Relaxed structures from a DFT study of Ti at the Σ5 (001) twist grain boundary in fcc Ir

They can include metastable forms and reference structures, such as a clean host or a free molecule. Learned potentials proposed many of the starting structures, and made any amorphous part.

A periodic cell (Ir139Ti), relaxed in r2SCAN with the first 20 atoms held:
140
Lattice="6.0794 6.0794 0 -6.0794 6.0794 0 -1.2228 -2.4329 27.4378" pbc="T T T"
Ir -0.001 0.001 0.864
Ir -0.001 6.08 0.864
Ir -1.23 2.445 1.172
Ir 1.23 3.635 1.172
Ir -2.444 4.85 1.172
Ir 3.635 4.849 1.172
Ir -3.634 7.31 1.171
Ir 2.445 7.31 1.171
Ir -1.23 8.524 1.172
Ir 1.23 9.714 1.172
Ir -1.815 -0.624 26.271
Ir -0.621 1.839 26.271
Ir -3.026 3.052 26.274
Ir 3.053 3.052 26.274
Ir -5.492 4.243 26.271
Ir 0.587 4.243 26.271
Ir -1.815 5.455 26.271
Ir -0.621 7.919 26.271
Ir -4.259 6.686 26.572
Ir 1.82 6.686 26.572
Ir 0.606 1.81 2.999
Ir -3.039 3.04 3.039
Ir 3.04 3.04 3.04
Ir -0.604 4.268 3.001
Ir -4.266 5.474 3.001
Ir 1.813 5.474 3.001
Ir -1.81 6.686 3.001
Ir 4.268 6.686 3.001
Ir 0.606 7.891 3
Ir -0.604 10.348 3
Ir 0.001 0.001 4.937
Ir -1.203 2.433 4.938
Ir 1.206 3.645 4.939
Ir -2.432 4.875 4.938
Ir 3.646 4.875 4.939
Ir 0.002 6.08 4.937
Ir -3.642 7.284 4.939
Ir 2.434 7.285 4.938
Ir -1.204 8.515 4.939
Ir 1.206 9.727 4.938
Ir 0.624 1.822 6.859
Ir -3.038 3.04 6.855
Ir 3.041 3.04 6.86
Ir -0.621 4.257 6.861
Ir -4.255 5.458 6.86
Ir 1.822 5.458 6.86
Ir -1.819 6.702 6.859
Ir 4.258 6.702 6.86
Ir 0.624 7.903 6.86
Ir -0.621 10.338 6.86
Ir 0.002 0.001 8.778
Ir -1.203 2.431 8.782
Ir 1.206 3.645 8.782
Ir -2.429 4.875 8.782
Ir 3.646 4.876 8.783
Ir 0.002 6.08 8.779
Ir -3.644 7.283 8.783
Ir 2.433 7.284 8.782
Ir -1.202 8.514 8.783
Ir 1.206 9.728 8.782
Ir -1.808 0.62 10.708
Ir 0.608 1.81 10.726
Ir -3.037 3.039 10.681
Ir 3.042 3.039 10.688
Ir -0.617 4.271 10.709
Ir -4.268 5.46 10.707
Ir 1.811 5.474 10.725
Ir -1.808 6.686 10.725
Ir 0.621 7.89 10.709
Ir -0.604 10.351 10.726
Ir 1.243 3.64 12.543
Ir 3.641 4.838 12.542
Ir -3.635 7.321 12.544
Ir -1.237 8.521 12.543
Ir -1.228 2.445 12.553
Ir -4.845 3.636 12.553
Ir -2.444 4.848 12.552
Ir 2.45 7.311 12.555
Ir 0.004 -0.002 12.861
Ir 0.004 6.078 12.862
Ir -3.048 3.041 14.598
Ti 3.033 3.041 14.652
Ir -0.58 1.833 14.892
Ir -5.517 4.246 14.89
Ir 0.59 4.27 14.886
Ir -1.838 5.511 14.886
Ir 4.263 5.481 14.885
Ir 1.824 6.65 14.885
Ir -4.277 6.68 14.884
Ir -0.608 7.889 14.888
Ir -2.433 1.222 16.719
Ir 1.24 2.434 16.712
Ir -1.232 3.655 16.715
Ir 2.425 4.837 16.716
Ir -3.664 4.857 16.72
Ir -2.442 7.32 16.717
Ir 1.22 8.503 16.718
Ir -1.252 9.724 16.709
Ir -0.006 0.002 16.76
Ir -0.006 6.081 16.76
Ir -1.845 -0.605 18.657
Ir -0.628 1.824 18.671
Ir -3.047 3.039 18.656
Ir 3.032 3.039 18.658
Ir 0.599 4.243 18.658
Ir -5.463 4.254 18.671
Ir -1.833 5.458 18.671
Ir -4.249 6.685 18.664
Ir 1.819 6.701 18.678
Ir -0.612 7.915 18.657
Ir -0.005 -0.008 20.588
Ir -2.433 1.224 20.584
Ir -4.876 2.423 20.585
Ir 1.203 2.422 20.579
Ir -1.223 3.654 20.578
Ir -3.653 4.864 20.584
Ir 2.425 4.863 20.578
Ir -0.005 6.071 20.59
Ir -2.431 7.305 20.578
Ir -1.223 9.735 20.571
Ir -1.825 -0.598 22.504
Ir -0.616 1.817 22.504
Ir -3.056 3.043 22.502
Ir 3.024 3.042 22.496
Ir -5.465 4.249 22.504
Ir 0.614 4.253 22.504
Ir -1.83 5.483 22.504
Ir -4.261 6.688 22.509
Ir 1.822 6.687 22.509
Ir -0.615 7.893 22.504
Ir 0.008 0.001 24.448
Ir -2.449 1.215 24.444
Ir -4.865 2.421 24.442
Ir 1.214 2.423 24.44
Ir -1.221 3.647 24.401
Ir -3.653 4.873 24.441
Ir 2.429 4.873 24.438
Ir 0.007 6.08 24.448
Ir -2.451 7.295 24.442
Ir -1.222 9.724 24.399

A periodic cell (Ir139Ti), relaxed in r2SCAN with the first 20 atoms held:
140
Lattice="6.0794 6.0794 0 -6.0794 6.0794 0 -1.2228 -2.4329 27.4378" pbc="T T T"
Ir -0.001 0.001 0.864
Ir -0.001 6.08 0.864
Ir -1.23 2.445 1.172
Ir 1.23 3.635 1.172
Ir -2.444 4.85 1.172
Ir 3.635 4.849 1.172
Ir -3.634 7.31 1.171
Ir 2.445 7.31 1.171
Ir -1.23 8.524 1.172
Ir 1.23 9.714 1.172
Ir -1.815 -0.624 26.271
Ir -0.621 1.839 26.271
Ir -3.026 3.052 26.274
Ir 3.053 3.052 26.274
Ir -5.492 4.243 26.271
Ir 0.587 4.243 26.271
Ir -1.815 5.455 26.271
Ir -0.621 7.919 26.271
Ir -4.259 6.686 26.572
Ir 1.82 6.686 26.572
Ir 0.606 1.81 2.999
Ir -3.039 3.04 3.039
Ir 3.04 3.04 3.039
Ir -0.605 4.264 3.004
Ir -4.262 5.473 3.004
Ir 1.812 5.474 3.001
Ir -1.809 6.686 3.001
Ir 4.265 6.686 3.004
Ir 0.607 7.895 3.003
Ir -0.604 10.349 3
Ir 0.001 0.001 4.94
Ir -1.204 2.43 4.941
Ir 1.207 3.643 4.943
Ir -2.429 4.876 4.941
Ir 3.645 4.874 4.943
Ir 0.001 6.08 4.939
Ir -3.642 7.286 4.943
Ir 2.432 7.284 4.941
Ir -1.205 8.516 4.943
Ir 1.206 9.73 4.941
Ir -4.265 5.446 6.85
Ir 4.268 6.714 6.849
Ir 0.636 7.893 6.849
Ir 0.628 1.822 6.866
Ir -3.038 3.04 6.863
Ir 3.041 3.04 6.868
Ir -0.633 4.266 6.85
Ir 1.824 5.454 6.866
Ir -1.82 6.706 6.866
Ir -0.625 10.337 6.866
Ir 0.002 0 8.78
Ir -1.2 2.426 8.779
Ir 1.221 3.638 8.797
Ir -2.426 4.878 8.78
Ir 3.639 4.859 8.798
Ir 0.002 6.08 8.779
Ir -3.637 7.299 8.798
Ir 2.429 7.281 8.78
Ir -1.217 8.521 8.798
Ir 1.203 9.732 8.779
Ir -1.841 0.587 10.713
Ir 0.628 1.806 10.735
Ir -3.037 3.039 10.672
Ti 3.043 3.039 10.709
Ir -0.584 4.237 10.714
Ir -4.234 5.492 10.713
Ir 1.808 5.453 10.732
Ir -1.805 6.707 10.733
Ir 0.589 7.923 10.714
Ir -0.624 10.354 10.734
Ir -1.238 2.426 12.543
Ir 1.218 3.631 12.549
Ir -4.834 3.655 12.543
Ir -2.426 4.836 12.543
Ir 3.63 4.864 12.548
Ir -3.624 7.295 12.55
Ir 2.432 7.322 12.545
Ir -1.211 8.529 12.55
Ir 0.005 -0.001 12.846
Ir 0.005 6.077 12.844
Ir -3.045 3.04 14.6
Ir 3.035 3.04 14.568
Ir -0.599 1.809 14.886
Ir -5.495 4.268 14.884
Ir 0.6 4.275 14.903
Ir -1.813 5.49 14.88
Ir 4.272 5.475 14.899
Ir -4.284 6.685 14.898
Ir 1.802 6.67 14.879
Ir -0.614 7.882 14.904
Ir -2.437 1.227 16.715
Ir 1.225 2.435 16.722
Ir -1.236 3.649 16.71
Ir -3.656 4.851 16.715
Ir 2.429 4.854 16.725
Ir -2.443 7.303 16.725
Ir 1.227 8.508 16.713
Ir -1.233 9.723 16.72
Ir -0.004 0.002 16.759
Ir -0.004 6.08 16.76
Ir -1.839 -0.603 18.658
Ir -0.611 1.833 18.656
Ir -3.046 3.039 18.651
Ir 3.034 3.039 18.654
Ir -5.478 4.244 18.656
Ir 0.6 4.245 18.658
Ir -1.84 5.474 18.657
Ir -4.251 6.682 18.665
Ir 1.83 6.684 18.664
Ir -0.609 7.912 18.658
Ir -0.003 -0.008 20.588
Ir -2.43 1.226 20.579
Ir -4.874 2.422 20.58
Ir 1.204 2.422 20.581
Ir -1.223 3.655 20.573
Ir -3.653 4.862 20.58
Ir 2.427 4.863 20.58
Ir -0.003 6.072 20.588
Ir -2.43 7.304 20.58
Ir -1.221 9.735 20.574
Ir -1.827 -0.598 22.503
Ir -0.615 1.814 22.504
Ir -3.055 3.042 22.496
Ir 3.025 3.042 22.496
Ir -5.464 4.252 22.503
Ir 0.615 4.251 22.503
Ir -1.826 5.481 22.503
Ir -4.258 6.688 22.508
Ir 1.82 6.688 22.508
Ir -0.615 7.894 22.503
Ir 0.008 0.001 24.445
Ir -2.45 1.215 24.443
Ir -4.865 2.423 24.44
Ir 1.215 2.423 24.441
Ir -1.221 3.646 24.4
Ir -3.651 4.873 24.439
Ir 2.428 4.874 24.439
Ir 0.008 6.08 24.445
Ir -2.449 7.295 24.443
Ir -1.221 9.725 24.399

A periodic cell (Ir139Ti), relaxed in r2SCAN with the first 20 atoms held:
140
Lattice="6.0794 6.0794 0 -6.0794 6.0794 0 -1.2228 -2.4329 27.4378" pbc="T T T"
Ir -0.001 0.001 0.864
Ir -0.001 6.08 0.864
Ir -1.23 2.445 1.172
Ir 1.23 3.635 1.172
Ir -2.444 4.85 1.172
Ir 3.635 4.849 1.172
Ir -3.634 7.31 1.171
Ir 2.445 7.31 1.171
Ir -1.23 8.524 1.172
Ir 1.23 9.714 1.172
Ir -1.815 -0.624 26.271
Ir -0.621 1.839 26.271
Ir -3.026 3.052 26.274
Ir 3.053 3.052 26.274
Ir -5.492 4.243 26.271
Ir 0.587 4.243 26.271
Ir -1.815 5.455 26.271
Ir -0.621 7.919 26.271
Ir -4.259 6.686 26.572
Ir 1.82 6.686 26.572
Ir 0.604 1.812 3.001
Ir -3.042 3.042 3.041
Ir 3.038 3.042 3.04
Ir -0.607 4.272 3.001
Ir -4.269 5.475 3.003
Ir 1.81 5.476 3.001
Ir -1.814 6.688 3.002
Ir 4.267 6.688 3.002
Ir 0.604 7.893 3
Ir -0.607 10.351 3.001
Ir -0.004 0.006 4.943
Ir -1.207 2.441 4.939
Ir 1.2 3.651 4.94
Ir -2.438 4.88 4.939
Ir 3.642 4.879 4.938
Ir -0.004 6.085 4.941
Ir -3.649 7.289 4.941
Ir 2.431 7.288 4.939
Ir -1.209 8.519 4.939
Ir 1.2 9.731 4.942
Ir 0.616 1.83 6.863
Ir -3.046 3.047 6.861
Ir 3.032 3.048 6.864
Ir -0.629 4.265 6.862
Ir -4.264 5.465 6.864
Ir 1.814 5.465 6.861
Ir -1.827 6.709 6.863
Ir 4.25 6.708 6.863
Ir 0.618 7.906 6.86
Ir -0.629 10.344 6.861
Ir -0.01 0.011 8.78
Ir -1.217 2.446 8.784
Ir 1.196 3.656 8.784
Ir -2.441 4.885 8.787
Ir 3.637 4.885 8.782
Ir -0.009 6.088 8.786
Ir -3.653 7.294 8.789
Ir 2.423 7.294 8.785
Ir -1.211 8.521 8.784
Ir 1.195 9.731 8.782
Ir -1.833 0.62 10.715
Ir 0.587 1.82 10.719
Ir -3.049 3.057 10.687
Ir 3.04 3.075 10.673
Ir -0.616 4.275 10.732
Ir -4.283 5.485 10.717
Ir 1.798 5.484 10.732
Ir -1.806 6.694 10.721
Ir 0.598 7.904 10.728
Ir -0.619 10.358 10.725
Ir -4.858 3.656 12.548
Ir -3.656 7.318 12.525
Ir -1.246 2.452 12.554
Ir 1.224 3.63 12.55
Ir -2.474 4.879 12.569
Ir 3.624 4.856 12.561
Ir 2.441 7.329 12.56
Ir -1.243 8.536 12.562
Ir 0.009 0.025 12.847
Ir -0.002 6.081 12.848
Ir 3.03 3.009 14.619
Ir -3.075 3.074 14.605
Ti -4.26 6.638 14.812
Ir -0.596 1.794 14.889
Ir 0.624 4.239 14.901
Ir -5.5 4.259 14.891
Ir -1.774 5.459 14.898
Ir 4.297 5.503 14.88
Ir 1.81 6.662 14.886
Ir -0.619 7.847 14.89
Ir -2.424 1.221 16.723
Ir 1.251 2.401 16.69
Ir -1.215 3.635 16.722
Ir -3.649 4.847 16.708
Ir 2.446 4.837 16.718
Ir -2.442 7.283 16.709
Ir 1.228 8.504 16.711
Ir -1.227 9.717 16.713
Ir 0.027 0.002 16.753
Ir 0.012 6.057 16.77
Ir 3.04 3.025 18.646
Ir -5.465 4.239 18.646
Ir -1.842 -0.622 18.665
Ir -0.592 1.822 18.653
Ir -3.027 3.011 18.666
Ir 0.603 4.256 18.68
Ir -1.837 5.469 18.656
Ir -4.239 6.677 18.657
Ir 1.844 6.676 18.667
Ir -0.585 7.91 18.664
Ir 0.007 -0.015 20.584
Ir -2.423 1.222 20.579
Ir -4.874 2.417 20.58
Ir 1.214 2.417 20.576
Ir -1.214 3.647 20.577
Ir -3.645 4.856 20.576
Ir 2.443 4.857 20.58
Ir 0.005 6.06 20.585
Ir -2.425 7.297 20.576
Ir -1.212 9.728 20.573
Ir -1.818 -0.599 22.504
Ir -0.61 1.81 22.503
Ir -3.054 3.04 22.496
Ir 3.032 3.038 22.495
Ir -5.461 4.246 22.502
Ir 0.625 4.245 22.503
Ir -1.822 5.477 22.503
Ir -4.255 6.683 22.507
Ir 1.826 6.683 22.509
Ir -0.61 7.885 22.501
Ir 0.01 0 24.443
Ir -2.447 1.214 24.443
Ir -4.864 2.419 24.44
Ir 1.219 2.421 24.44
Ir -1.219 3.643 24.403
Ir -3.65 4.87 24.438
Ir 2.432 4.872 24.438
Ir 0.011 6.077 24.445
Ir -2.445 7.292 24.441
Ir -1.219 9.723 24.403

A periodic cell (Ir139Ti), relaxed in r2SCAN with the first 20 atoms held:
140
Lattice="6.0794 6.0794 0 -6.0794 6.0794 0 -1.2228 -2.4329 27.4378" pbc="T T T"
Ir -0.001 0.001 0.864
Ir -0.001 6.08 0.864
Ir -1.23 2.445 1.172
Ir 1.23 3.635 1.172
Ir -2.444 4.85 1.172
Ir 3.635 4.849 1.172
Ir -3.634 7.31 1.171
Ir 2.445 7.31 1.171
Ir -1.23 8.524 1.172
Ir 1.23 9.714 1.172
Ir -1.815 -0.624 26.271
Ir -0.621 1.839 26.271
Ir -3.026 3.052 26.274
Ir 3.053 3.052 26.274
Ir -5.492 4.243 26.271
Ir 0.587 4.243 26.271
Ir -1.815 5.455 26.271
Ir -0.621 7.919 26.271
Ir -4.259 6.686 26.572
Ir 1.82 6.686 26.572
Ir 0.609 1.807 3
Ir -3.036 3.038 3.04
Ir 3.043 3.038 3.041
Ir -0.602 4.266 3.002
Ir -4.263 5.471 3.003
Ir 1.816 5.47 3.003
Ir -1.807 6.684 3.002
Ir 4.272 6.683 3.001
Ir 0.609 7.888 3
Ir -0.601 10.345 3.001
Ir 0.007 -0.005 4.941
Ir -1.197 2.429 4.94
Ir 1.211 3.639 4.939
Ir -2.427 4.87 4.941
Ir 3.652 4.872 4.939
Ir 0.007 6.074 4.943
Ir -3.637 7.279 4.939
Ir 2.441 7.28 4.938
Ir -1.197 8.509 4.941
Ir 1.212 9.72 4.939
Ir 0.633 1.814 6.861
Ir -3.028 3.032 6.864
Ir 3.051 3.033 6.861
Ir -0.613 4.25 6.864
Ir -4.249 5.45 6.864
Ir 1.833 5.451 6.863
Ir -1.812 6.694 6.863
Ir 4.269 6.694 6.861
Ir 0.633 7.894 6.86
Ir -0.613 10.332 6.861
Ir 0.013 -0.009 8.785
Ir -1.191 2.423 8.785
Ir 1.222 3.633 8.784
Ir -2.422 4.865 8.788
Ir 3.66 4.865 8.785
Ir 0.015 6.069 8.78
Ir -3.634 7.274 8.787
Ir 2.446 7.273 8.782
Ir -1.19 8.506 8.782
Ir 1.216 9.717 8.784
Ir -1.794 0.596 10.733
Ir 0.621 1.806 10.732
Ir -3.034 3.003 10.673
Ir 3.055 3.021 10.687
Ir -0.581 4.261 10.719
Ir -4.269 5.465 10.72
Ir 1.838 5.46 10.715
Ir -1.793 6.674 10.717
Ir 0.624 7.881 10.725
Ir -0.592 10.336 10.727
Ir -2.417 4.84 12.522
Ir -1.213 8.505 12.548
Ir -1.215 2.452 12.551
Ir -4.828 3.624 12.562
Ir 1.255 3.629 12.554
Ir 3.646 4.829 12.558
Ir -3.599 7.279 12.571
Ir 2.463 7.303 12.564
Ir 0.012 -0.005 12.846
Ir -0.001 6.053 12.846
Ir 3.065 3.005 14.606
Ir -3.04 3.07 14.619
Ti -1.832 5.521 14.811
Ir -0.639 1.838 14.904
Ir -5.476 4.31 14.887
Ir 0.58 4.284 14.886
Ir 4.257 5.498 14.887
Ir -4.317 6.7 14.896
Ir 1.77 6.656 14.878
Ir -0.594 7.898 14.893
Ir -2.46 1.241 16.718
Ir 1.206 2.443 16.723
Ir -1.262 3.679 16.686
Ir -3.652 4.873 16.709
Ir 2.41 4.856 16.722
Ir -2.444 7.31 16.706
Ir 1.218 8.519 16.716
Ir -1.237 9.732 16.707
Ir -0.02 0.024 16.77
Ir -0.035 6.079 16.754
Ir -3.053 3.053 18.647
Ir -1.852 5.482 18.649
Ir -0.624 7.918 18.646
Ir -1.856 -0.597 18.659
Ir -0.611 1.821 18.68
Ir 3.013 3.067 18.666
Ir -5.505 4.246 18.665
Ir 0.582 4.255 18.652
Ir -4.254 6.689 18.662
Ir 1.831 6.702 18.672
Ir -0.011 0.005 20.585
Ir -2.447 1.231 20.579
Ir -4.885 2.428 20.581
Ir 1.197 2.43 20.585
Ir -1.231 3.66 20.569
Ir -3.657 4.87 20.576
Ir 2.418 4.865 20.579
Ir -0.014 6.079 20.583
Ir -2.438 7.311 20.576
Ir -1.223 9.74 20.572
Ir -1.832 -0.594 22.504
Ir -0.624 1.819 22.503
Ir -3.062 3.046 22.495
Ir 3.022 3.046 22.495
Ir -5.469 4.26 22.499
Ir 0.61 4.255 22.503
Ir -1.831 5.485 22.502
Ir -4.264 6.692 22.509
Ir 1.814 6.689 22.508
Ir -0.619 7.899 22.503
Ir 0.004 0.005 24.444
Ir -2.454 1.216 24.443
Ir -4.868 2.425 24.445
Ir 1.212 2.424 24.445
Ir -1.226 3.647 24.399
Ir -3.655 4.876 24.437
Ir 2.426 4.874 24.44
Ir 0.004 6.08 24.442
Ir -2.45 7.297 24.44
Ir -1.221 9.728 24.399

A periodic cell (Ir139Ti), relaxed in r2SCAN with the first 20 atoms held:
140
Lattice="6.0794 6.0794 0 -6.0794 6.0794 0 -1.2228 -2.4329 27.4378" pbc="T T T"
Ir -0.001 0.001 0.864
Ir -0.001 6.08 0.864
Ir -1.23 2.445 1.172
Ir 1.23 3.635 1.172
Ir -2.444 4.85 1.172
Ir 3.635 4.849 1.172
Ir -3.634 7.31 1.171
Ir 2.445 7.31 1.171
Ir -1.23 8.524 1.172
Ir 1.23 9.714 1.172
Ir -1.815 -0.624 26.271
Ir -0.621 1.839 26.271
Ir -3.026 3.052 26.274
Ir 3.053 3.052 26.274
Ir -5.492 4.243 26.271
Ir 0.587 4.243 26.271
Ir -1.815 5.455 26.271
Ir -0.621 7.919 26.271
Ir -4.259 6.686 26.572
Ir 1.82 6.686 26.572
Ir 0.604 1.808 3.001
Ir -3.041 3.037 3.04
Ir 3.039 3.037 3.04
Ir -0.606 4.265 3.002
Ir -4.269 5.471 3.002
Ir 1.81 5.471 3.001
Ir -1.813 6.684 3.002
Ir 4.267 6.684 3.002
Ir 0.604 7.887 3
Ir -0.607 10.345 3.002
Ir -0.003 -0.005 4.942
Ir -1.208 2.429 4.941
Ir 1.201 3.64 4.939
Ir -2.437 4.869 4.939
Ir 3.64 4.871 4.939
Ir -0.004 6.075 4.941
Ir -3.648 7.279 4.941
Ir 2.431 7.279 4.94
Ir -1.207 8.51 4.94
Ir 1.202 9.72 4.938
Ir 0.618 1.814 6.863
Ir -3.045 3.031 6.864
Ir 3.035 3.032 6.862
Ir -0.628 4.251 6.864
Ir -4.263 5.45 6.861
Ir 1.816 5.45 6.862
Ir -1.825 6.695 6.86
Ir 4.253 6.694 6.863
Ir 0.617 7.892 6.861
Ir -0.626 10.328 6.864
Ir -0.007 -0.011 8.78
Ir -1.211 2.424 8.788
Ir 1.197 3.637 8.787
Ir -2.439 4.866 8.784
Ir 3.636 4.86 8.783
Ir -0.006 6.069 8.786
Ir -3.65 7.273 8.783
Ir 2.426 7.273 8.785
Ir -1.212 8.501 8.786
Ir 1.197 9.715 8.782
Ir -1.816 0.586 10.717
Ir 0.598 1.796 10.719
Ir -3.071 3.037 10.673
Ir 3.027 3.027 10.687
Ir -0.611 4.271 10.722
Ir -4.275 5.458 10.723
Ir 1.808 5.461 10.73
Ir -1.821 6.675 10.727
Ir 0.599 7.876 10.734
Ir -0.616 10.326 10.717
Ir -1.235 2.419 12.524
Ir -4.851 3.624 12.562
Ir 1.205 3.606 12.569
Ir -2.455 4.83 12.562
Ir 3.63 4.829 12.553
Ir -3.647 7.298 12.55
Ir 2.457 7.3 12.552
Ir -1.243 8.514 12.558
Ir -0.02 0.001 12.845
Ir 0.002 6.072 12.848
Ir -3.018 3.038 14.62
Ir 2.999 3.01 14.606
Ti -0.57 1.826 14.816
Ir -5.512 4.299 14.883
Ir 0.614 4.307 14.902
Ir -1.771 5.471 14.884
Ir 4.28 5.494 14.883
Ir -4.271 6.662 14.884
Ir 1.829 6.711 14.895
Ir -0.594 7.897 14.896
Ir -2.412 1.253 16.692
Ir 1.23 2.434 16.703
Ir -1.215 3.643 16.703
Ir -3.647 4.859 16.718
Ir 2.436 4.872 16.726
Ir -2.435 7.306 16.714
Ir 1.24 8.531 16.715
Ir -1.233 9.741 16.718
Ir -0.006 0.03 16.755
Ir 0.018 6.095 16.771
Ir -0.604 1.845 18.648
Ir -3.032 3.046 18.648
Ir -1.832 -0.587 18.652
Ir 3.06 3.059 18.665
Ir -5.461 4.242 18.665
Ir 0.606 4.248 18.654
Ir -1.84 5.5 18.666
Ir -4.247 6.698 18.655
Ir 1.817 6.686 18.686
Ir -0.603 7.928 18.659
Ir 0.003 0.002 20.583
Ir -2.425 1.233 20.576
Ir -4.869 2.438 20.581
Ir 1.21 2.43 20.577
Ir -1.215 3.66 20.569
Ir -3.647 4.873 20.581
Ir 2.434 4.871 20.583
Ir 0.008 6.079 20.585
Ir -2.426 7.305 20.579
Ir -1.221 9.742 20.571
Ir -1.823 -0.593 22.503
Ir -0.611 1.819 22.502
Ir -3.051 3.05 22.495
Ir 3.027 3.045 22.496
Ir -5.464 4.258 22.502
Ir 0.619 4.257 22.504
Ir -1.818 5.487 22.5
Ir -4.254 6.691 22.508
Ir 1.826 6.695 22.508
Ir -0.611 7.899 22.504
Ir 0.008 0.003 24.442
Ir -2.447 1.22 24.441
Ir -4.864 2.427 24.439
Ir 1.217 2.424 24.439
Ir -1.219 3.649 24.397
Ir -3.65 4.876 24.445
Ir 2.43 4.876 24.444
Ir 0.011 6.084 24.445
Ir -2.446 7.295 24.442
Ir -1.222 9.727 24.399

A periodic cell (Ir139Ti), relaxed in r2SCAN with the first 20 atoms held:
140
Lattice="6.0794 6.0794 0 -6.0794 6.0794 0 -1.2228 -2.4329 27.4378" pbc="T T T"
Ir -0.001 0.001 0.864
Ir -0.001 6.08 0.864
Ir -1.23 2.445 1.172
Ir 1.23 3.635 1.172
Ir -2.444 4.85 1.172
Ir 3.635 4.849 1.172
Ir -3.634 7.31 1.171
Ir 2.445 7.31 1.171
Ir -1.23 8.524 1.172
Ir 1.23 9.714 1.172
Ir -1.815 -0.624 26.271
Ir -0.621 1.839 26.271
Ir -3.026 3.052 26.274
Ir 3.053 3.052 26.274
Ir -5.492 4.243 26.271
Ir 0.587 4.243 26.271
Ir -1.815 5.455 26.271
Ir -0.621 7.919 26.271
Ir -4.259 6.686 26.572
Ir 1.82 6.686 26.572
Ir 0.603 1.808 3
Ir -3.042 3.043 3.042
Ir 3.038 3.04 3.042
Ir -0.607 4.266 2.999
Ir -4.269 5.472 3.001
Ir 1.812 5.47 3.003
Ir -1.81 6.686 3.002
Ir 4.268 6.685 3.002
Ir 0.604 7.889 3.001
Ir -0.606 10.347 3.001
Ir -0.005 -0.001 4.946
Ir -1.213 2.434 4.943
Ir 1.199 3.638 4.942
Ir -2.435 4.877 4.941
Ir 3.643 4.871 4.943
Ir 0.002 6.075 4.941
Ir -3.648 7.283 4.938
Ir 2.433 7.281 4.937
Ir -1.206 8.511 4.944
Ir 1.201 9.724 4.944
Ir -1.836 6.683 6.848
Ir 0.625 1.831 6.853
Ir -3.034 3.028 6.853
Ir 3.038 3.041 6.867
Ir -0.626 4.253 6.864
Ir -4.266 5.454 6.864
Ir 1.806 5.463 6.854
Ir 4.256 6.697 6.866
Ir 0.615 7.9 6.865
Ir -0.626 10.335 6.87
Ir -0.013 -0.016 8.789
Ir -1.217 2.428 8.791
Ir 1.196 3.636 8.784
Ir -2.445 4.88 8.782
Ir 3.655 4.862 8.795
Ir -0.002 6.079 8.781
Ir -3.653 7.28 8.787
Ir 2.432 7.278 8.789
Ir -1.205 8.519 8.786
Ir 1.191 9.723 8.78
Ir -1.813 0.586 10.735
Ir 0.576 1.776 10.725
Ir 3.048 3.04 10.678
Ir -3.076 3.068 10.683
Ir -0.614 4.266 10.72
Ir 1.828 5.449 10.723
Ir -4.293 5.457 10.725
Ir -1.795 6.704 10.721
Ir 0.591 7.911 10.724
Ti -0.633 10.356 10.8
Ir 1.216 3.618 12.545
Ir -3.645 7.306 12.544
Ir 2.436 7.319 12.547
Ir -1.251 8.497 12.549
Ir -1.253 2.451 12.553
Ir -4.85 3.633 12.551
Ir 3.603 4.838 12.565
Ir -2.449 4.857 12.55
Ir -0.009 0.015 12.831
Ir 0.009 6.077 12.852
Ir -3.016 3.041 14.615
Ir 3.044 3.041 14.594
Ir -0.593 1.815 14.895
Ir -5.477 4.279 14.885
Ir 0.598 4.277 14.885
Ir -1.801 5.495 14.884
Ir 4.282 5.491 14.884
Ir -4.267 6.682 14.887
Ir 1.813 6.675 14.884
Ir -0.582 7.902 14.898
Ir -2.429 1.227 16.721
Ir 1.236 2.437 16.717
Ir -1.223 3.652 16.713
Ir -3.645 4.86 16.716
Ir 2.435 4.857 16.718
Ir -2.427 7.309 16.719
Ir 1.236 8.518 16.717
Ir -1.224 9.733 16.713
Ir 0.01 0.008 16.76
Ir 0.007 6.086 16.759
Ir -1.833 -0.6 18.655
Ir -0.604 1.838 18.657
Ir -3.039 3.043 18.652
Ir 3.042 3.044 18.652
Ir -5.471 4.25 18.656
Ir 0.608 4.248 18.655
Ir -1.831 5.477 18.657
Ir -4.241 6.688 18.664
Ir 1.837 6.688 18.663
Ir -0.603 7.916 18.655
Ir 0.003 -0.005 20.586
Ir -2.425 1.228 20.579
Ir -4.87 2.425 20.581
Ir 1.211 2.426 20.579
Ir -1.215 3.658 20.573
Ir -3.646 4.866 20.58
Ir 2.434 4.867 20.581
Ir 0.003 6.074 20.586
Ir -2.425 7.307 20.579
Ir -1.215 9.737 20.572
Ir -1.822 -0.595 22.503
Ir -0.611 1.816 22.503
Ir -3.05 3.045 22.496
Ir 3.029 3.044 22.496
Ir -5.46 4.254 22.503
Ir 0.62 4.254 22.503
Ir -1.822 5.484 22.503
Ir -4.255 6.69 22.508
Ir 1.825 6.69 22.508
Ir -0.611 7.895 22.503
Ir 0.01 0.002 24.444
Ir -2.447 1.216 24.442
Ir -4.863 2.423 24.44
Ir 1.216 2.424 24.44
Ir -1.219 3.647 24.399
Ir -3.649 4.875 24.439
Ir 2.43 4.874 24.438
Ir 0.01 6.081 24.445
Ir -2.447 7.296 24.442
Ir -1.219 9.726 24.399
